Relaxed point defects in CsYCdSe3 (Cmcm)

Each is one defect in a periodic cell, named by the atoms that it adds and removes. Nearby atoms may have rearranged, and its site needn't be the most stable one. Unless it was free, the lattice is the bulk crystal's, which may come from another functional.

Y in place of one Se atom (Cd8Cs8Se23Y9, charge +5), relaxed in r2SCAN+rVV10:
48
Lattice="6.3719 7.9078 0 4.2479 0 11.0932 10.6198 -7.9078 0" pbc="T T T"
Y 0.141 -0.067 0.032
Y 4.083 0.144 0.014
Y 8.223 0.54 0.11
Se 14.828 -1.789 0.414
Se 8.563 5.996 0.496
Se 6.776 -1.983 0.639
Cd 14.979 -0.697 2.75
Se 10.671 -6.938 2.762
Cs 12.92 -4.122 2.821
Cd 2.135 -0.716 2.822
Se 4.324 0.843 2.76
Se 8.409 1.014 2.841
Se 12.86 0.98 2.758
Cs 6.361 3.903 2.79
Cs 10.62 3.886 2.927
Cd 6.404 -0.73 2.981
Cd 10.624 -0.233 3.009
Cs 8.507 -4.179 3.346
Se 10.701 -1.955 4.911
Se 14.928 -1.926 5.009
Se 8.488 5.972 5.099
Se 6.398 -2.015 5.189
Y 12.838 -0.091 5.528
Y 17.034 -0.016 5.53
Y 4.263 -0.072 5.567
Y 8.514 -0.117 5.695
Se 6.474 1.804 5.942
Se 12.767 -5.989 5.959
Se 10.713 1.766 6.042
Se 14.816 1.795 6.166
Cs 15.187 -3.949 7.657
Cs 10.431 -3.903 7.889
Cd 19.199 0.682 8.196
Cs 8.545 4.102 8.181
Cd 10.591 0.635 8.337
Cd 6.403 0.71 8.291
Cs 12.699 4.078 8.336
Se 8.516 -0.984 8.447
Cd 14.938 0.629 8.438
Se 10.653 7.004 8.368
Se 17.067 -0.901 8.484
Se 12.815 -1.106 8.612
Se 12.926 -5.716 10.461
Y 13.087 -3.03 10.516
Se 10.426 2.085 10.527
Se 6.327 2.005 10.568
Se 14.9 1.775 10.779
Y 17.321 0.326 11.073

Y in place of one Se atom (Cd8Cs8Se23Y9, charge -1, atomic moments summing to 1.2 μB), relaxed in r2SCAN+rVV10:
48
Lattice="6.3719 7.9078 0 4.2479 0 11.0932 10.6198 -7.9078 0" pbc="T T T"
Y 12.967 0.211 0.061
Y 8.521 0.537 0.066
Se 6.547 -1.771 0.475
Se 15.147 -1.688 0.487
Se 8.551 6.121 0.451
Cd 10.24 -1.193 2.331
Cs 12.836 -3.909 2.604
Cs 10.748 3.907 2.646
Se 10.716 -6.788 2.745
Cs 6.422 3.943 2.712
Cd 2.157 -0.607 2.761
Cd 6.515 -0.53 2.793
Cd 14.932 -0.48 2.754
Se 12.571 0.729 2.807
Se 4.304 0.994 2.754
Se 8.581 1.143 2.862
Cs 8.306 -4.279 3.33
Se 14.964 -1.897 4.932
Se 10.629 -1.908 5.009
Se 6.397 -1.835 5.045
Se 8.499 6.03 5.044
Y 16.99 0.104 5.433
Y 8.636 0.036 5.523
Y 12.763 -0.09 5.57
Y 4.251 0.049 5.555
Se 12.735 -6.013 5.99
Se 6.486 1.913 5.956
Se 10.729 1.908 6.095
Se 14.816 1.76 6.198
Cs 14.914 -3.995 7.634
Cs 10.54 -3.89 8.082
Se 8.572 -0.922 8.327
Se 4.211 -0.727 8.306
Cd 15.65 0.052 8.326
Cd 6.461 0.72 8.264
Cs 12.745 4.124 8.271
Cd 10.752 0.633 8.362
Cd 18.611 0.555 8.362
Cs 8.364 4.336 8.379
Se 12.883 -1.01 8.495
Se 16.106 -2.201 10.293
Se 15.07 1.905 10.404
Se 6.533 2.008 10.531
Se 10.531 2.133 10.512
Se 12.96 -5.516 10.748
Y 13.512 -2.692 10.861
Y 14.963 -7.652 11.02
Y 8.564 0.085 11.068

Y in place of one Se atom (Cd8Cs8Se23Y9, charge -3), loosely relaxed in r2SCAN+rVV10:
48
Lattice="6.3719 7.9078 0 4.2479 0 11.0932 10.6198 -7.9078 0" pbc="T T T"
Se 9.507 -4.851 0.061
Y 8.498 0.115 0.063
Se 8.374 6.31 0.371
Se 14.2 -2.15 0.541
Se 6.241 -1.822 0.578
Cd 10.605 -1.188 2.203
Cd 14.668 -0.7 2.649
Cs 6.321 3.883 2.611
Cs 10.55 3.881 2.622
Se 12.65 1.049 2.672
Cd 2.095 -0.683 2.792
Cd 6.361 -0.594 2.848
Se 8.547 0.904 2.78
Se 4.189 0.986 2.836
Se 16.867 0.754 2.862
Cs 12.539 -4.267 3.222
Cs 8.411 -4.071 3.202
Se 14.643 -1.884 4.986
Se 10.683 -1.774 5.025
Se 8.478 5.865 5.022
Se 6.368 -1.884 5.115
Y 12.608 0.257 5.367
Y 8.628 0.068 5.503
Y 4.185 -0.086 5.627
Y 16.865 -0.239 5.758
Se 6.406 1.845 5.902
Se 10.515 2.144 5.892
Se 14.931 1.824 6.117
Se 12.579 -6.28 6.15
Cs 14.803 -4.185 7.541
Cd 11.217 0.705 8.189
Cs 8.659 4.137 8.231
Se 8.738 -0.745 8.307
Cd 14.121 0.488 8.291
Cd 6.515 0.714 8.27
Cs 12.829 4.197 8.316
Cs 10.663 -3.84 8.369
Se 16.724 -1.258 8.399
Se 4.31 -0.783 8.382
Cd 18.904 0.724 8.786
Se 13.373 -1.879 9.408
Se 14.816 2.049 10.422
Se 6.527 2.224 10.448
Se 10.619 2.036 10.559
Y 15.602 -2.823 10.794
Y 14.822 -7.339 11.023
Y 8.573 0.154 11.064
Y 16.937 0.262 11.056

Y in place of one Se atom (Cd8Cs8Se23Y9, charge +2, atomic moments summing to 0.6 μB), relaxed in r2SCAN+rVV10:
48
Lattice="6.3719 7.9078 0 4.2479 0 11.0932 10.6198 -7.9078 0" pbc="T T T"
Y 12.809 0.197 0.116
Y 10.668 -4.619 0.402
Se 10.734 -1.852 0.412
Se 14.756 -1.915 0.387
Se 8.545 6.03 0.362
Se 6.471 -1.874 0.457
Se 10.659 -6.65 2.459
Cd 2.128 -0.573 2.598
Cd 14.973 -0.585 2.63
Se 4.267 1.015 2.641
Cs 6.475 3.866 2.643
Cd 6.406 -0.602 2.737
Se 8.593 0.95 2.694
Cs 10.642 3.916 2.693
Cd 10.704 -0.667 2.805
Se 12.809 1.015 2.778
Cs 8.327 -3.911 3.281
Cs 13.079 -3.924 3.272
Se 8.395 6.176 4.922
Se 15.064 -1.682 4.979
Se 6.341 -1.772 5.061
Se 10.724 -1.816 5.109
Y 17.037 0.356 5.19
Y 4.194 0.101 5.43
Y 8.547 0.108 5.492
Y 12.864 0.136 5.592
Se 6.385 1.985 5.908
Se 10.69 1.997 5.98
Se 12.758 -5.932 6.117
Se 14.956 2.014 6.138
Cs 14.959 -3.714 7.782
Cd 6.27 0.626 8.125
Cs 8.502 4.064 8.145
Cd 18.482 0.312 8.17
Cd 10.744 0.708 8.237
Se 10.431 7.017 8.178
Cs 10.687 -3.715 8.323
Se 8.518 -0.831 8.252
Se 12.995 -0.821 8.288
Cd 15.553 0.495 8.265
Cs 12.799 4.102 8.273
Se 12.813 -5.979 10.4
Se 6.407 1.935 10.425
Se 14.966 1.895 10.499
Se 10.66 1.968 10.52
Y 10.578 7.69 10.897
Y 8.63 -0.01 11.014
Y 12.771 0.125 10.993

Y in place of one Se atom (Cd8Cs8Se23Y9, charge +4, atomic moments summing to 0.4 μB), relaxed in r2SCAN+rVV10:
48
Lattice="6.3719 7.9078 0 4.2479 0 11.0932 10.6198 -7.9078 0" pbc="T T T"
Y 0.155 -0.009 0.04
Y 4.162 0.077 0.037
Y 8.348 0.577 0.151
Se 14.843 -1.729 0.39
Se 8.547 6.007 0.521
Se 6.561 -1.897 0.615
Cd 10.52 -0.853 2.509
Cd 14.935 -0.648 2.733
Se 12.643 0.823 2.712
Se 10.661 -6.915 2.78
Cs 12.923 -4.108 2.766
Cd 2.142 -0.692 2.838
Se 4.319 0.88 2.782
Cs 6.394 3.877 2.809
Se 8.568 0.943 2.875
Cd 6.444 -0.665 2.97
Cs 10.62 3.869 2.963
Cs 8.354 -4.262 3.341
Se 10.652 -2.005 4.866
Se 14.911 -1.926 4.983
Se 8.496 5.993 5.119
Se 6.406 -1.972 5.183
Y 12.746 -0.115 5.396
Y 17.014 -0.005 5.537
Y 4.285 -0.035 5.571
Y 8.581 -0.101 5.652
Se 6.513 1.825 5.949
Se 12.772 -5.976 5.957
Se 10.739 1.761 6.126
Se 14.762 1.76 6.128
Cs 15.177 -3.914 7.726
Cs 10.457 -3.908 7.887
Cd 12.843 -7.147 8.233
Cs 8.568 4.118 8.236
Cd 6.464 0.715 8.295
Cs 12.704 4.105 8.333
Se 8.55 -0.994 8.431
Cd 10.662 0.586 8.402
Cd 14.901 0.63 8.417
Se 10.665 7.059 8.376
Se 17.084 -0.846 8.455
Se 12.868 -1.143 8.757
Se 12.91 -5.654 10.529
Se 6.407 1.982 10.583
Se 10.482 2.066 10.571
Se 14.924 1.974 10.657
Y 13.084 -2.921 10.828
Y 17.252 0.354 11.05

Y in place of one Se atom (Cd8Cs8Se23Y9, charge -2, atomic moments summing to 0.7 μB), relaxed in r2SCAN+rVV10:
48
Lattice="6.3719 7.9078 0 4.2479 0 11.0932 10.6198 -7.9078 0" pbc="T T T"
Y 12.988 0.205 0.027
Y 8.523 0.596 0.061
Se 8.516 6.129 0.409
Se 6.524 -1.712 0.461
Se 15.152 -1.741 0.558
Cd 10.248 -1.132 2.334
Cs 12.806 -3.915 2.613
Cs 10.773 3.93 2.573
Se 10.711 -6.797 2.725
Cd 2.125 -0.617 2.72
Se 4.274 1 2.745
Cs 6.403 3.953 2.728
Cd 6.516 -0.481 2.776
Cd 14.922 -0.457 2.773
Se 12.559 0.742 2.798
Se 8.573 1.204 2.869
Cs 8.326 -4.248 3.348
Se 14.937 -1.9 4.944
Se 10.635 -1.884 5.019
Se 6.417 -1.827 5.001
Se 8.495 6.012 5.007
Y 16.975 0.103 5.428
Y 8.635 0.049 5.514
Y 12.774 -0.05 5.565
Y 4.249 0.008 5.551
Se 6.469 1.912 5.956
Se 12.75 -6.078 6.067
Se 10.714 1.926 6.1
Se 14.81 1.788 6.151
Cs 14.916 -3.991 7.68
Cs 10.583 -3.94 8.096
Cd 6.478 0.678 8.245
Se 10.714 7.015 8.225
Se 8.601 -0.936 8.313
Cd 15.736 -0.127 8.256
Cs 12.812 4.073 8.257
Cd 10.756 0.639 8.366
Cs 8.32 4.365 8.404
Se 12.887 -0.993 8.497
Cd 18.734 0.472 8.487
Se 16.123 -2.259 10.412
Se 15.087 1.889 10.376
Se 6.463 1.985 10.49
Se 10.496 2.159 10.498
Y 14.785 -7.623 10.892
Y 13.498 -2.62 10.891
Se 12.963 -5.349 10.969
Y 8.516 0.096 11.057

Y in place of one Cs atom (Cd8Cs7Se24Y9, charge +2), loosely relaxed in r2SCAN+rVV10:
48
Lattice="6.3719 7.9078 0 4.2479 0 11.0932 10.6198 -7.9078 0" pbc="T T T"
Y 12.73 -0.067 0.011
Se 10.59 -1.992 0.482
Se 14.883 -1.987 0.471
Se 6.254 -1.979 0.707
Se 8.657 5.864 0.688
Se 10.417 -6.902 2.761
Cs 8.427 -4.096 2.777
Cs 12.745 -4.144 2.764
Y 4.288 -2.39 2.768
Cd 10.658 -0.779 2.771
Cd 14.769 -0.777 2.769
Cd 1.773 -0.526 2.779
Cd 6.741 -0.366 2.76
Se 4.233 0.652 2.773
Se 12.71 0.902 2.77
Se 8.769 1.134 2.779
Cs 6.343 3.76 2.765
Se 6.259 -1.965 4.834
Se 8.669 5.857 4.853
Se 10.585 -1.97 5.073
Se 14.876 -2.001 5.054
Y 12.739 -0.066 5.533
Y 8.618 0.047 5.547
Y 16.881 -0.034 5.578
Y 4.248 0.051 5.653
Se 12.7 -6.08 5.991
Se 6.398 1.867 6.013
Se 10.668 1.908 6.048
Se 14.85 1.862 6.036
Cs 10.62 -3.898 8.306
Cs 14.841 -3.896 8.318
Se 8.502 -0.972 8.298
Se 16.992 -1.022 8.284
Cd 14.874 0.634 8.322
Cd 19.082 0.623 8.304
Cd 6.374 0.656 8.314
Cd 10.66 0.664 8.319
Cs 8.496 4.01 8.331
Cs 12.767 4.012 8.323
Se 10.632 6.908 8.325
Se 12.741 -0.996 8.354
Se 12.725 -6.041 10.577
Se 6.34 1.842 10.628
Se 10.653 1.846 10.644
Se 14.915 1.894 10.588
Y 8.495 0.042 10.98
Y 12.872 0.016 11.062
Y 21.135 -0.009 11.072

Y in place of one Cs atom (Cd8Cs7Se24Y9, charge +1, atomic moments summing to 0.7 μB), loosely relaxed in r2SCAN+rVV10:
48
Lattice="6.3719 7.9078 0 4.2479 0 11.0932 10.6198 -7.9078 0" pbc="T T T"
Y 12.739 -0.072 0.002
Se 10.591 -1.989 0.484
Se 14.875 -2.002 0.478
Se 6.262 -1.955 0.709
Se 8.63 5.897 0.672
Se 4.239 0.748 2.736
Se 10.409 -6.888 2.754
Cs 8.4 -4.087 2.771
Cs 12.74 -4.146 2.791
Cd 10.652 -0.772 2.775
Cd 14.778 -0.775 2.768
Cd 1.794 -0.479 2.754
Cd 6.736 -0.359 2.765
Se 12.713 0.898 2.765
Se 8.77 1.14 2.778
Cs 6.36 3.767 2.777
Y 4.281 -2.289 2.939
Se 6.407 -1.951 4.884
Se 8.505 5.893 4.886
Se 10.6 -1.969 5.074
Se 14.867 -1.99 5.056
Y 12.739 -0.063 5.534
Y 4.255 -0.04 5.522
Y 8.582 0.034 5.556
Y 16.929 -0.042 5.566
Se 12.711 -6.064 6.005
Se 6.398 1.877 6.031
Se 14.852 1.85 6.033
Se 10.665 1.896 6.055
Cs 10.617 -3.909 8.309
Cs 14.843 -3.918 8.285
Se 8.499 -0.983 8.312
Se 16.997 -1.033 8.29
Cd 6.355 0.636 8.305
Cd 10.652 0.644 8.32
Cd 14.877 0.613 8.313
Cd 19.107 0.607 8.287
Cs 8.497 4.004 8.321
Cs 12.768 4.01 8.311
Se 10.632 6.886 8.308
Se 12.741 -1.012 8.351
Se 12.735 -6.065 10.573
Se 6.333 1.84 10.622
Se 10.656 1.857 10.629
Se 14.909 1.868 10.581
Y 21.163 -0.053 11.049
Y 8.495 0.039 11.004
Y 12.843 -0.001 11.068

Cd in place of one Se atom (Cd9Cs8Se23Y8, charge +2), relaxed in r2SCAN+rVV10:
48
Lattice="6.3719 7.9078 0 4.2479 0 11.0932 10.6198 -7.9078 0" pbc="T T T"
Y 0.073 -0.004 0.014
Y 4.183 -0.026 0.016
Y 8.21 0.298 -0.001
Y 13.047 0.375 0.013
Cd 10.685 -2.014 0.087
Se 6.438 -1.884 0.461
Se 14.781 -1.825 0.458
Se 8.48 5.958 0.506
Cd 10.629 -0.646 2.706
Se 10.626 -6.974 2.804
Cd 6.351 -0.762 2.799
Cd 2.113 -0.719 2.806
Cd 14.897 -0.708 2.789
Se 4.252 0.885 2.781
Se 8.49 0.886 2.767
Se 12.745 0.919 2.8
Cs 6.367 3.829 2.797
Cs 10.6 3.837 2.817
Cs 8.458 -4.109 2.947
Cs 12.826 -4.14 2.898
Se 10.65 -1.958 4.951
Se 6.371 -1.977 5.079
Se 14.877 -1.924 5.071
Se 8.47 5.962 5.094
Y 4.25 -0.062 5.549
Y 8.487 -0.068 5.575
Y 12.756 -0.041 5.601
Y 16.993 -0.016 5.56
Se 12.728 -6.034 6.036
Se 10.628 1.847 6.016
Se 6.396 1.853 5.982
Se 14.853 1.885 6.058
Cs 14.907 -3.921 7.944
Cs 8.464 4.083 8.242
Cs 10.6 -3.834 8.265
Se 8.48 -0.974 8.331
Cd 6.381 0.706 8.313
Cd 10.571 0.668 8.31
Cd 19.168 0.692 8.327
Cs 12.712 4.054 8.278
Se 10.637 6.968 8.345
Cd 14.864 0.728 8.364
Se 12.766 -0.944 8.464
Se 16.977 -0.901 8.503
Se 12.951 -5.778 10.55
Se 10.45 2.046 10.546
Se 6.376 1.942 10.608
Se 14.866 1.836 10.72

Cd in place of one Se atom (Cd9Cs8Se23Y8, charge +1, atomic moments summing to 0.4 μB), relaxed in r2SCAN+rVV10:
48
Lattice="6.3719 7.9078 0 4.2479 0 11.0932 10.6198 -7.9078 0" pbc="T T T"
Y 0.046 0.011 0.02
Y 4.209 -0.031 0.019
Y 8.32 0.211 0.036
Y 12.942 0.299 0.038
Cd 10.727 -2.38 0.063
Se 6.439 -1.895 0.491
Se 14.778 -1.836 0.489
Se 8.473 5.969 0.511
Cd 10.628 -0.765 2.5
Se 10.63 -6.958 2.803
Cd 2.106 -0.713 2.812
Cd 6.382 -0.711 2.809
Cd 14.861 -0.64 2.792
Se 4.245 0.892 2.79
Se 8.503 0.932 2.796
Se 12.72 0.97 2.814
Cs 6.355 3.837 2.796
Cs 10.605 3.85 2.822
Cs 8.473 -4.081 2.932
Cs 12.809 -4.103 2.902
Se 10.65 -1.886 4.936
Se 6.378 -1.95 5.089
Se 14.864 -1.897 5.054
Se 8.468 5.97 5.102
Y 8.527 -0.034 5.537
Y 4.256 -0.054 5.559
Y 12.721 0.006 5.558
Y 16.979 -0.008 5.575
Se 12.73 -6.036 6.028
Se 6.391 1.862 5.998
Se 10.617 1.909 6.06
Se 14.862 1.91 6.07
Cs 14.889 -3.927 7.885
Cs 10.616 -3.816 8.255
Se 8.495 -0.956 8.334
Cd 6.385 0.694 8.318
Cd 10.601 0.675 8.332
Cd 19.143 0.7 8.336
Cs 8.457 4.081 8.31
Cs 12.729 4.069 8.308
Se 12.757 -0.931 8.424
Cd 14.858 0.714 8.36
Se 10.626 6.973 8.352
Se 16.984 -0.896 8.453
Se 12.879 -5.836 10.581
Se 6.381 1.926 10.616
Se 10.524 1.988 10.602
Se 14.861 1.897 10.679

Cd in place of one Se atom (Cd9Cs8Se23Y8, charge -1, atomic moments summing to 0.5 μB), relaxed in r2SCAN+rVV10:
48
Lattice="6.3719 7.9078 0 4.2479 0 11.0932 10.6198 -7.9078 0" pbc="T T T"
Y 4.181 -0.027 0.041
Y 12.784 -0.031 0.032
Y 6.381 7.753 0.009
Se 14.826 -1.983 0.436
Se 6.355 -1.876 0.476
Se 10.597 -1.903 0.5
Se 8.555 5.879 0.463
Cd 10.659 -6.234 2.82
Cs 8.272 -3.848 2.751
Cs 12.962 -3.809 2.779
Cd 15.384 -0.713 2.764
Cd 6.289 -0.6 2.766
Cd 10.659 -0.626 2.773
Se 12.876 0.846 2.769
Se 4.081 0.867 2.774
Se 8.488 0.953 2.77
Cs 6.33 3.737 2.772
Cs 10.636 3.831 2.765
Cd 8.01 7.135 2.771
Se 10.605 -1.902 5.047
Se 14.844 -1.966 5.102
Se 6.365 -1.883 5.05
Se 8.562 5.878 5.077
Y 17.02 -0.118 5.52
Y 4.186 -0.039 5.504
Y 12.788 -0.023 5.505
Y 8.496 0.016 5.55
Se 12.717 -6.029 6.03
Se 6.338 1.901 6.036
Se 10.642 1.916 6.029
Se 14.92 1.877 6.003
Cs 10.629 -3.859 8.288
Se 17.002 -0.969 8.308
Se 8.483 -0.937 8.31
Se 12.752 -0.936 8.325
Cd 6.344 0.676 8.327
Cd 10.617 0.672 8.314
Cd 14.895 0.675 8.308
Cd 19.125 0.671 8.333
Cs 8.476 4.031 8.311
Cs 12.751 4.036 8.309
Se 10.618 6.928 8.323
Cs 14.855 -3.863 8.353
Se 12.795 -6.041 10.642
Se 6.313 1.874 10.643
Se 10.592 1.908 10.603
Se 14.901 1.913 10.601
Y 12.746 0.02 11.083

Cd in place of one Se atom (Cd9Cs8Se23Y8, charge -3, atomic moments summing to 0.5 μB), relaxed in r2SCAN+rVV10:
48
Lattice="6.3719 7.9078 0 4.2479 0 11.0932 10.6198 -7.9078 0" pbc="T T T"
Y 4.187 -0.023 0.057
Y 16.996 -0.031 0.218
Se 14.79 -1.987 0.431
Se 6.374 -1.898 0.475
Se 10.567 -1.931 0.477
Se 8.608 5.897 0.458
Cs 8.303 -4.002 2.742
Cd 10.658 -6.346 2.782
Cs 12.952 -3.914 2.778
Cd 6.353 -0.651 2.779
Cd 10.602 -0.689 2.76
Cd 15.215 -0.562 2.773
Se 4.247 0.9 2.786
Se 12.717 0.868 2.761
Se 8.49 0.963 2.77
Cs 6.357 3.887 2.776
Cs 10.62 3.854 2.765
Cd 8.163 7.3 2.78
Se 14.784 -1.98 5.124
Se 6.392 -1.916 5.065
Se 10.58 -1.919 5.056
Se 8.614 5.88 5.085
Y 17.002 -0.036 5.337
Y 12.79 -0.041 5.487
Y 4.193 -0.052 5.56
Y 8.493 0.006 5.559
Se 6.376 1.899 6.03
Se 10.626 1.906 6.037
Se 14.84 1.904 6.032
Se 12.766 -6.026 6.053
Cs 10.63 -3.921 8.261
Cs 14.857 -3.894 8.338
Se 8.517 -0.978 8.303
Se 12.715 -0.976 8.333
Se 16.967 -0.964 8.29
Cd 19.119 0.641 8.331
Cd 6.382 0.664 8.335
Cd 10.614 0.665 8.32
Cd 14.858 0.651 8.287
Cs 8.473 4.087 8.323
Cs 12.739 4.056 8.34
Se 10.648 6.953 8.352
Se 12.718 -6.017 10.603
Se 6.403 1.9 10.597
Se 10.617 1.908 10.602
Se 14.871 1.894 10.594
Y 17.041 -0.063 11.078
Y 12.746 0.003 11.077

Cd in place of one Cs atom (Cd9Cs7Se24Y8, charge +1), relaxed in r2SCAN+rVV10:
48
Lattice="6.3719 7.9078 0 4.2479 0 11.0932 10.6198 -7.9078 0" pbc="T T T"
Y 12.742 -0.12 0.005
Y 8.593 -0.01 0.005
Se 10.561 -2.027 0.476
Se 14.898 -2.014 0.455
Se 8.591 5.996 0.619
Se 6.104 -2.028 0.755
Cs 6.538 3.854 2.737
Se 10.462 -6.932 2.768
Cs 8.278 -4.127 2.798
Cs 12.68 -4.076 2.772
Cd 10.612 -0.838 2.782
Cd 14.819 -0.815 2.759
Cd 2.035 -0.359 2.754
Cd 6.537 -0.346 2.776
Se 12.705 0.802 2.771
Se 8.705 1.034 2.77
Se 4.273 1.089 2.771
Cd 10.645 5.482 2.793
Se 8.76 5.896 4.807
Se 6.277 -1.907 4.908
Se 10.569 -2.019 5.092
Se 14.907 -2.03 5.052
Y 12.731 -0.126 5.538
Y 8.573 -0.001 5.548
Y 16.915 -0.047 5.535
Y 4.286 0.1 5.566
Se 12.689 -6.064 6.015
Se 14.844 1.811 6.043
Se 6.435 1.915 6.027
Se 10.677 1.851 6.032
Cs 10.575 -3.925 8.345
Cs 14.839 -3.921 8.325
Se 17.011 -1.061 8.265
Se 8.491 -0.965 8.33
Cd 10.655 0.628 8.315
Cd 14.865 0.559 8.32
Cd 19.088 0.613 8.31
Cd 6.385 0.675 8.315
Cs 8.557 4.008 8.291
Cs 12.764 4.015 8.308
Se 10.644 6.945 8.295
Se 12.725 -1.057 8.369
Se 12.705 -6.07 10.595
Se 10.679 1.846 10.618
Se 14.905 1.826 10.584
Se 6.327 1.9 10.611
Y 21.185 -0.036 11.077
Y 8.476 0.083 11.065
